Relaxed crystal structures

Rb2BaH4 (I-42d), relaxed in r2SCAN+rVV10:
{"group": "I-42d", "cell": {"a": 8.359, "c": 8.378}, "sites": [["Ba", "4a", 0, 0, 0], ["Rb", "8d", 0.6117, 0.25, 0.125], ["H", "16e", 0.9315, 0.1778, 0.2772]]}

Rb2RaH4 (I-42d), relaxed in r2SCAN+rVV10:
{"group": "I-42d", "cell": {"a": 8.501, "c": 8.5}, "sites": [["Ra", "4a", 0, 0, 0], ["Rb", "8d", 0.611, 0.25, 0.125], ["H", "16e", 0.9296, 0.1755, 0.2815]]}

Rb4H3Cl (Im-3m), relaxed in r2SCAN+rVV10:
{"group": "Im-3m", "cell": {"a": 7.382}, "sites": [["Rb", "8c", 0.25, 0.25, 0.25], ["Cl", "2a", 0, 0, 0], ["H", "6b", 0, 0.5, 0.5]]}

Rb5H4Cl (P4/m), relaxed in r2SCAN+rVV10:
{"group": "P4/m", "cell": {"a": 8.141, "c": 3.638}, "sites": [["Cl", "1a", 0, 0, 0], ["H", "4j", 0.4035, 0.2045, 0], ["Rb", "4k", 0.1091, 0.3126, 0.5], ["Rb", "1d", 0.5, 0.5, 0.5]]}

Rb2RaH4 (I-42d), relaxed in r2SCAN:
{"group": "I-42d", "cell": {"a": 8.573, "c": 8.59}, "sites": [["Ra", "4a", 0, 0, 0], ["Rb", "8d", 0.6106, 0.25, 0.125], ["H", "16e", 0.931, 0.1766, 0.281]]}

Rb2RaH4 (I-42d), relaxed in PBEsol:
{"group": "I-42d", "cell": {"a": 8.443, "c": 8.438}, "sites": [["Ra", "4a", 0, 0, 0], ["Rb", "8d", 0.6121, 0.25, 0.125], ["H", "16e", 0.9299, 0.1748, 0.2793]]}
